Relaxed surfaces of Sr2GeO4 (P21/c)

Miller indices refer to the conventional cell with roughly a = 5.8 Å, b = 7.2 Å, c = 11.1 Å, beta = 117.0°. A slab's termination, or an adsorbate's site, needn't be the most stable one. Unless it was free, the lattice is the bulk crystal's, which may come from another functional.

A (10-1) slab (8 Ge, 32 O and 16 Sr atoms), relaxed in r2SCAN:
56
Lattice="7.2184 0 0 0 9.9269 0 0 0 26.9798" pbc="T T F"
O 4.465 3.615 7.733
O 0.701 1.51 7.929
Sr 2.01 3.564 8.147
O 3.448 0.497 8.546
O 7.175 4.7 8.554
Sr 5.558 1.61 8.804
Ge 5.416 4.607 8.799
O 4.928 6.266 9.024
Ge 1.789 0.78 9.082
Sr 3.593 8.175 9.494
Sr 0.052 7.004 9.594
O 1.225 9.16 9.691
O 1.884 2.069 10.327
O 5.181 3.738 10.363
O 2.357 6.651 10.795
O 5.596 8.21 10.924
O 5.845 1.108 11.398
Sr 0.08 3.207 11.728
O 7.157 5.716 11.75
Sr 4.718 5.818 11.777
Ge 5.221 9.51 12.028
Sr 3.613 2.387 12.129
Sr 1.108 9.443 12.161
O 3.488 9.619 12.19
Ge 1.575 6.054 12.251
O 2.428 4.574 12.698
O 1.195 1.665 13.407
O 5.51 3.621 13.463
O 1.708 7.272 13.517
O 6.023 9.228 13.573
O 4.791 6.318 14.282
Ge 5.644 4.839 14.729
O 3.73 1.273 14.79
Sr 6.11 1.449 14.819
Sr 3.605 8.506 14.851
Ge 1.997 1.382 14.952
Sr 2.5 5.075 15.203
O 0.062 5.177 15.23
Sr 7.138 7.686 15.251
O 1.373 9.785 15.582
O 1.622 2.683 16.056
O 4.862 4.242 16.185
O 2.037 7.155 16.617
O 5.335 8.824 16.653
O 5.993 1.732 17.289
Sr 7.166 3.888 17.386
Sr 3.625 2.717 17.486
Ge 5.429 0.186 17.898
O 2.291 4.626 17.955
Ge 1.803 6.286 18.18
Sr 1.66 9.283 18.176
O 3.77 0.469 18.433
O 0.044 6.192 18.426
Sr 5.209 7.328 18.833
O 6.517 9.382 19.051
O 2.754 7.278 19.247

A (001) slab (8 Ge, 32 O and 16 Sr atoms), relaxed in r2SCAN:
56
Lattice="5.8435 0 0 0 7.2184 0 0 0 34.1926" pbc="T T F"
Sr 4.388 7.014 7.891
O 0.144 5.306 8.099
O 3.065 4.878 8.281
O 2.022 0.234 8.816
O 5.173 2.069 8.809
Ge 1.642 5.727 8.858
Sr 1.77 2.637 9.05
Sr 4.69 4.644 10.278
Ge 4.861 1.511 10.448
O 4.484 7.028 10.395
O 1.459 5.001 10.498
O 3.433 2.419 10.978
O 0.424 1.873 11.447
Sr 2.188 7.202 11.673
Sr 1.912 3.629 12.652
O 3.638 5.458 12.806
O 0.642 6.054 13.293
O 2.727 1.283 13.848
Ge 5.032 5.194 13.827
Sr 5.251 1.123 13.925
O 5.38 3.498 13.985
O 2.101 3.748 15.252
Sr 2.214 6.118 15.332
Ge 2.423 2.052 15.422
O 4.737 5.962 15.405
O 0.966 1.212 15.967
O 3.797 1.778 16.479
Sr 5.546 3.637 16.599
Sr 5.269 0.028 17.593
O 1.176 5.388 17.714
O 4.007 4.821 18.225
O 0.235 2.353 18.788
Ge 2.549 5.662 18.771
O 2.872 0.138 18.941
Sr 2.759 2.509 18.861
O 5.436 7.107 20.208
Sr 5.565 4.732 20.267
O 2.245 4.893 20.345
Ge 5.783 1.585 20.366
O 4.331 2.445 20.899
O 1.335 1.849 21.386
Sr 3.06 0.02 21.54
Sr 2.785 3.593 22.52
O 4.549 5.482 22.745
O 1.539 6.028 23.215
O 3.513 1.392 23.695
Ge 0.111 5.12 23.745
O 0.488 3.418 23.797
Sr 0.283 1.035 23.914
Sr 3.203 6.246 25.143
Ge 3.331 2.118 25.335
O 2.951 3.843 25.376
O 5.643 5.678 25.383
O 1.908 1.268 25.911
O 4.828 1.697 26.093
Sr 0.585 3.405 26.301

A (011) slab (8 Ge, 32 O and 16 Sr atoms), relaxed in r2SCAN:
56
Lattice="5.8435 0 0 -0.8203 12.2465 0 0 0 26.556" pbc="T T F"
O 5.21 6.527 7.575
O 3.532 0.189 7.966
O 2.712 8.477 7.956
Sr 1.36 10.424 8.344
Ge 4.224 7.719 8.377
Sr 4.613 4.571 8.731
O 5.359 2.264 8.924
O -0.429 8.924 8.893
Ge 4.745 0.617 9.141
Sr 1.898 1.754 9.22
O -0.437 11.944 9.497
Sr 1.232 7.194 9.573
O 3.708 6.795 9.85
O 2.988 3.842 10.304
O 3.71 0.654 10.596
O 0.296 4.891 10.599
Sr 4.37 9.882 10.832
O 1.862 9.937 10.888
Ge 1.643 4.102 11.411
O 1.287 2.398 11.817
Sr 4.678 2.484 11.84
O 0.131 8.075 12.003
Sr 4.44 6.151 12.093
Sr 1.171 12.152 12.207
Ge 1.574 9.003 12.371
O 2.078 4.979 12.843
O 2.995 8.061 12.797
O 4.608 11.192 12.845
O 4.585 4.048 13.713
O 1.235 10.081 13.711
O 3.669 0.965 13.759
Ge 5.09 0.024 14.184
Sr 4.672 9.121 14.349
Sr 2.224 2.876 14.463
O 0.689 0.952 14.553
Sr 1.986 6.543 14.716
O 5.377 6.629 14.739
Ge 5.021 4.925 15.145
O 3.981 11.336 15.668
Sr 1.473 11.391 15.724
O 0.524 4.136 15.957
O 2.953 8.373 15.96
O 3.676 5.185 16.252
O 2.956 2.232 16.706
Sr 5.432 1.833 16.983
O 0.437 9.329 17.059
Sr 4.766 7.273 17.336
Ge 1.918 8.41 17.415
O 1.305 6.763 17.632
O 1.249 0.103 17.663
Sr 2.05 4.456 17.825
Ge 2.44 1.308 18.179
Sr 4.484 10.849 18.212
O 3.951 0.55 18.6
O 3.132 8.838 18.59
O 1.453 2.5 18.981

A (110) slab (12 Ge, 48 O and 24 Sr atoms), relaxed in r2SCAN:
84
Lattice="9.2872 0 0 3.1606 10.6355 0 0 0 28.4718" pbc="T T F"
O 5.605 7.189 8.138
O 3.708 1.003 8.18
Sr 4.727 4.93 8.26
Sr 7.068 9.113 8.583
Sr 6.043 1.428 8.674
O 6.616 3.761 8.76
O 2.883 7.997 8.813
O 3.003 3.701 9.43
Ge 4.452 7.621 9.399
O 9.639 9.956 9.407
Ge 3.134 1.936 9.577
O 8.449 7.528 9.908
Sr 10.728 6.062 10.056
Sr 12.203 10.274 10.077
Ge 7.551 3.62 10.242
O 1.722 1.225 10.311
O 9.086 4.391 10.267
O 5.263 8.875 10.351
O 7.807 1.859 10.468
O 4.34 6.209 10.5
O 4.536 1.779 10.694
Ge 9.336 8.815 10.71
O 10.85 8.272 11.359
Sr 6.812 6.709 11.508
O 6.628 4.156 11.66
Sr 10.021 2.808 11.915
Sr 4.165 4.077 11.947
O 8.318 9.556 11.934
Sr 5.981 10.44 12.229
Sr 6.285 1.197 12.337
O 1.982 5.26 12.443
O 3.45 10.349 12.501
Sr 3.37 7.734 12.765
O 8.623 6.331 13.007
O 2.723 2.198 13.128
O 5.922 8.257 13.498
Ge 10.147 5.845 13.671
O 8.492 2.074 13.78
O 4.854 5.769 13.902
Ge 8.88 0.354 13.97
O 5.325 2.657 14.107
Sr 7.205 4.311 14.233
Sr 8.594 8.624 14.239
O 10.474 10.278 14.364
Ge 3.758 1.945 14.502
O 10.945 7.166 14.57
O 4.146 0.226 14.692
Ge 5.652 7.09 14.801
O 9.877 4.678 14.973
O 0.629 0.102 15.344
O 7.176 6.603 15.464
Sr 3.141 5.2 15.707
O 3.062 2.586 15.971
O 4.53 7.675 16.029
Sr 6.353 1.103 16.134
Sr 9.818 2.495 16.242
O 7.481 3.378 16.538
Sr 11.634 8.858 16.525
Sr 5.778 10.127 16.557
O 9.171 8.779 16.812
Sr 8.987 6.226 16.963
O 4.949 4.662 17.112
O 8.102 0.52 17.778
Ge 6.463 4.12 17.762
O 4.831 0.44 18.004
O 2.171 6.726 17.972
O 1.249 4.06 18.121
O 1.629 1.074 18.161
O 6.713 8.544 18.205
Ge 8.248 9.314 18.229
Sr 3.596 2.661 18.395
Sr 5.071 6.872 18.415
O 7.35 5.406 18.564
Ge 0.217 0.363 18.895
O 3.509 9.234 19.042
O 6.16 2.979 19.065
Ge 2.06 5.314 19.073
O 3.629 4.938 19.659
O 9.183 9.173 19.712
Sr 6.596 0.871 19.797
Sr 8.731 3.821 19.889
Sr 11.072 8.005 20.212
O 8.93 1.297 20.292
O 10.195 5.746 20.333

A (001) slab (12 Ge, 48 O and 24 Sr atoms), relaxed in r2SCAN with the first 32 atoms held:
84
Lattice="5.8435 0 0 0 7.2184 0 0 0 44.0856" pbc="T T F"
O 3.79 1.785 16.522
Sr 5.547 3.629 16.6
Sr 5.269 0.02 17.593
O 1.182 5.394 17.671
O 4.005 4.831 18.205
O 0.234 2.375 18.83
Ge 2.537 5.652 18.757
Sr 2.759 2.501 18.867
O 2.849 0.127 18.966
O 5.455 7.091 20.173
Sr 5.545 4.717 20.272
O 2.227 4.843 20.309
Ge 5.768 1.567 20.382
O 4.299 2.387 20.934
O 1.278 1.825 21.468
Sr 3.036 7.198 21.546
Sr 2.757 3.589 22.539
O 4.514 5.434 22.618
O 1.494 5.996 23.151
Ge 0.025 5.176 23.704
Sr 0.247 1.108 23.814
O 3.566 1.234 23.777
O 0.338 3.482 23.912
O 2.943 3.736 25.12
Sr 3.034 6.11 25.218
Ge 3.256 2.043 25.328
O 5.558 5.984 25.255
O 1.787 1.222 25.881
O 4.61 1.785 26.415
Sr 0.524 3.629 26.493
Sr 0.245 0.02 27.486
O 2.003 5.394 27.564
Sr 4.403 7.009 7.893
O 0.16 5.3 8.097
O 3.08 4.869 8.28
O 2.036 0.225 8.821
O 5.191 2.07 8.822
Ge 1.656 5.718 8.858
Sr 1.789 2.629 9.052
Sr 4.704 4.632 10.272
O 4.503 7.017 10.391
Ge 4.878 1.5 10.456
O 1.474 4.986 10.495
O 3.448 2.401 10.99
O 0.438 1.855 11.462
Sr 2.206 7.187 11.674
Sr 1.927 3.618 12.656
O 3.656 5.441 12.791
O 0.656 6.04 13.29
Ge 5.043 5.185 13.823
Sr 5.269 1.113 13.922
O 2.746 1.258 13.872
O 5.388 3.489 13.995
O 2.122 3.74 15.238
Sr 2.22 6.111 15.33
Ge 2.435 2.047 15.436
O 4.743 5.968 15.392
O 0.966 1.223 15.981
O 4.826 4.832 28.105
Ge 3.358 5.656 28.65
O 1.049 2.359 28.693
O 3.671 0.131 28.848
Sr 3.572 2.501 28.755
O 0.405 7.099 30.09
Sr 0.524 4.722 30.164
O 3.047 4.867 30.213
Ge 0.75 1.576 30.263
O 5.137 2.431 30.796
O 2.137 1.832 31.295
Sr 3.865 0.009 31.43
Sr 3.587 3.578 32.412
O 5.355 5.464 32.623
O 2.344 6.01 33.096
O 4.318 1.377 33.59
Ge 0.914 5.109 33.63
O 1.29 3.408 33.695
Sr 1.089 1.023 33.814
Sr 4.004 6.238 35.034
Ge 4.136 2.109 35.228
O 3.757 3.834 35.264
O 0.602 5.679 35.264
O 2.713 1.26 35.805
O 5.633 1.691 35.989
Sr 1.39 3.4 36.192

A (10-1) slab (12 Ge, 48 O and 24 Sr atoms), relaxed in r2SCAN with the first 34 atoms held:
84
Lattice="7.2184 0 0 0 9.9269 0 0 0 32.8034" pbc="T T F"
O 2.375 4.627 12.558
O 1.825 7.342 13.381
O 1.222 1.855 13.524
O 5.996 9.038 13.456
O 5.394 3.55 13.599
O 4.843 6.265 14.422
O 3.736 1.192 14.738
Sr 6.11 1.298 14.82
Sr 3.589 8.532 14.766
Ge 5.652 4.745 14.859
Ge 2.043 1.426 15.033
Sr 2.501 4.873 15.071
Sr 7.198 7.565 15.126
O 0.127 4.979 15.153
O 1.234 9.832 15.47
O 1.785 2.62 16.293
O 4.831 4.316 16.368
O 2.387 7.06 16.435
O 5.434 8.755 16.511
O 5.984 1.543 17.333
Sr 0.02 3.81 17.678
O 7.091 6.397 17.65
Sr 4.717 6.503 17.732
Ge 5.176 0.023 17.771
Ge 1.567 6.631 17.944
Sr 1.108 0.151 17.983
Sr 3.629 2.843 18.037
O 3.482 0.257 18.065
O 2.375 5.11 18.382
O 1.825 7.825 19.204
O 1.222 2.338 19.347
O 5.996 9.52 19.28
O 5.394 4.033 19.422
O 4.843 6.748 20.245
O 4.496 3.551 7.816
O 0.749 1.584 7.952
Sr 2.052 3.63 8.329
O 3.46 0.55 8.632
O 7.169 4.679 8.678
Sr 5.617 1.594 8.862
Ge 5.407 4.591 8.867
O 4.896 6.252 8.96
Ge 1.786 0.812 9.119
Sr 3.525 8.149 9.349
Sr 7.204 7.049 9.549
O 1.181 9.185 9.672
O 1.804 2.031 10.438
O 5.129 3.793 10.466
O 2.301 6.607 10.626
O 5.481 8.262 10.764
O 5.917 1.112 11.47
Sr 0.048 3.295 11.836
O 7.096 5.835 11.776
Sr 4.686 5.901 11.834
Ge 5.193 9.501 11.955
Sr 3.617 2.402 12.147
Ge 1.558 6.129 12.138
Sr 1.098 9.628 12.148
O 3.474 9.686 12.149
O 3.744 1.689 20.654
Sr 6.12 1.747 20.655
Ge 5.661 5.246 20.665
Sr 3.601 8.974 20.656
Ge 2.025 1.875 20.848
O 0.123 5.541 21.028
Sr 2.532 5.474 20.969
Sr 7.17 8.08 20.967
O 1.302 0.337 21.334
O 1.737 3.113 22.039
O 4.918 4.768 22.178
O 2.09 7.583 22.337
O 5.414 9.344 22.366
O 6.038 2.19 23.131
Sr 0.015 4.326 23.254
Sr 3.693 3.227 23.455
Ge 5.432 0.637 23.685
O 2.322 5.123 23.843
Ge 1.812 6.785 23.936
Sr 1.602 9.782 23.941
O 0.05 6.696 24.126
O 3.758 0.899 24.171
Sr 5.166 7.745 24.474
O 6.47 9.792 24.851
O 2.723 7.824 24.988
